Relaxed crystal structures

Co3GeSi2 (P212121), relaxed in r2SCAN:
{"group": "P2_12_12_1", "cell": {"a": 13.343, "b": 4.451, "c": 4.447}, "sites": [["Co", "4a", 0.0479, 0.1467, 0.1376], ["Co", "4a", 0.3809, 0.1351, 0.1419], ["Co", "4a", 0.7141, 0.1468, 0.1491], ["Si", "4a", 0.2802, 0.8428, 0.839], ["Ge", "4a", 0.6144, 0.841, 0.8447], ["Si", "4a", 0.9475, 0.8436, 0.8431]]}

Co3Be2P (P212121), relaxed in r2SCAN:
{"group": "P2_12_12_1", "cell": {"a": 12.612, "b": 4.194, "c": 4.271}, "sites": [["Co", "4a", 0.0472, 0.1358, 0.1419], ["Co", "4a", 0.3772, 0.1567, 0.1524], ["Co", "4a", 0.7151, 0.1521, 0.1165], ["Be", "4a", 0.2846, 0.8379, 0.8767], ["P", "4a", 0.6152, 0.8441, 0.837], ["Be", "4a", 0.9508, 0.8258, 0.8417]]}

Co3Be2P (P212121), no spin, relaxed in r2SCAN:
{"group": "P2_12_12_1", "cell": {"a": 12.595, "b": 4.196, "c": 4.199}, "sites": [["Co", "4a", 0.046, 0.1318, 0.1465], ["Co", "4a", 0.3802, 0.1476, 0.1543], ["Co", "4a", 0.7137, 0.1444, 0.1233], ["Be", "4a", 0.2816, 0.8486, 0.8639], ["P", "4a", 0.6172, 0.8453, 0.8306], ["Be", "4a", 0.9471, 0.8351, 0.8369]]}

Co3BeP2 (P212121), relaxed in r2SCAN:
{"group": "P2_12_12_1", "cell": {"a": 12.826, "b": 4.307, "c": 4.263}, "sites": [["Co", "4a", 0.0488, 0.1651, 0.1245], ["Co", "4a", 0.3774, 0.1189, 0.1212], ["Co", "4a", 0.714, 0.1373, 0.1758], ["P", "4a", 0.2826, 0.8287, 0.8058], ["Be", "4a", 0.6117, 0.8267, 0.863], ["P", "4a", 0.9471, 0.8656, 0.8612]]}

Co3Be2P (P-3m1), relaxed in r2SCAN:
{"group": "P-3m1", "cell": {"a": 3.688, "c": 4.547}, "sites": [["P", "1a", 0, 0, 0], ["Be", "2d", "1/3", "2/3", 0.3581], ["Co", "1b", 0, 0, 0.5], ["Co", "2d", "1/3", "2/3", 0.8419]]}

Co3BeP2 (P21), no spin, relaxed in r2SCAN:
{"group": "P2_1", "cell": {"a": 12.943, "b": 4.327, "c": 4.24, "beta": 88.82}, "sites": [["Co", "2a", 0.05, 0.1534, 0.8964], ["Co", "2a", 0.3762, 0.1286, 0.8817], ["Co", "2a", 0.7107, 0.144, 0.9123], ["Co", "2a", 0.2133, 0.3774, 0.609], ["Co", "2a", 0.5474, 0.3458, 0.6234], ["Co", "2a", 0.8731, 0.3656, 0.6307], ["P", "2a", 0.2872, 0.84, 0.562], ["Be", "2a", 0.6118, 0.8368, 0.6013], ["Be", "2a", 0.9528, 0.8534, 0.5833], ["P", "2a", 0.0975, 0.6631, 0.8697], ["P", "2a", 0.4475, 0.6467, 0.891], ["P", "2a", 0.7821, 0.6936, 0.9013]]}

Co3GeSi2 (P3), relaxed in r2SCAN:
{"group": "P3", "cell": {"a": 6.29, "c": 7.706}, "sites": [["Co", "1a", 0, 0, 0.143], ["Co", "1c", "2/3", "1/3", 0.4884], ["Co", "1b", "1/3", "2/3", 0.8166], ["Co", "3d", 0.359, 0.4329, 0.2865], ["Co", "3d", 0.0267, 0.7566, 0.6262], ["Co", "3d", 0.6875, 0.0965, 0.9591], ["Ge", "1a", 0, 0, 0.846], ["Si", "1c", "2/3", "1/3", 0.18], ["Si", "1b", "1/3", "2/3", 0.5161], ["Ge", "3d", 0.9555, 0.2317, 0.3906], ["Si", "3d", 0.6233, 0.5592, 0.727], ["Si", "3d", 0.2905, 0.8924, 0.0562]]}

Co3GeSi2 (P21), relaxed in r2SCAN:
{"group": "P2_1", "cell": {"a": 13.401, "b": 4.439, "c": 4.444, "beta": 90.03}, "sites": [["Co", "2a", 0.0495, 0.1399, 0.8903], ["Co", "2a", 0.3853, 0.1387, 0.895], ["Co", "2a", 0.7079, 0.138, 0.8935], ["Co", "2a", 0.2236, 0.349, 0.6077], ["Co", "2a", 0.5471, 0.3505, 0.6049], ["Co", "2a", 0.8713, 0.3589, 0.6089], ["Si", "2a", 0.2874, 0.8382, 0.5908], ["Si", "2a", 0.6115, 0.8375, 0.5921], ["Ge", "2a", 0.9429, 0.8391, 0.5961], ["Ge", "2a", 0.1194, 0.6574, 0.9071], ["Si", "2a", 0.4496, 0.6518, 0.9065], ["Si", "2a", 0.7724, 0.652, 0.9055]]}

Co3GeSi2 (Pnma), relaxed in r2SCAN:
{"group": "Pnma", "cell": {"a": 5.324, "b": 9.008, "c": 6.003}, "sites": [["Co", "4c", 0.0064, 0.25, 0.1988], ["Co", "8d", 0.0014, 0.574, 0.1977], ["Ge", "4c", 0.192, 0.25, 0.5673], ["Si", "8d", 0.1886, 0.5845, 0.5607]]}

Co3GeSi2 (Pmc21), relaxed in r2SCAN:
{"group": "Pmc2_1", "cell": {"a": 2.993, "b": 18.072, "c": 5.326}, "sites": [["Co", "2a", 0, 0.9829, -0.0039], ["Co", "2a", 0, 0.3199, 0.0032], ["Co", "2a", 0, 0.6458, 0.003], ["Co", "2b", 0.5, 0.8424, 0.9977], ["Co", "2b", 0.5, 0.1916, 0.9933], ["Co", "2b", 0.5, 0.5173, 0.9955], ["Ge", "2a", 0, 0.1086, 0.1914], ["Si", "2a", 0, 0.439, 0.1859], ["Si", "2a", 0, 0.7646, 0.1872], ["Ge", "2b", 0.5, 0.0656, 0.8], ["Si", "2b", 0.5, 0.3981, 0.8128], ["Si", "2b", 0.5, 0.724, 0.8117]]}
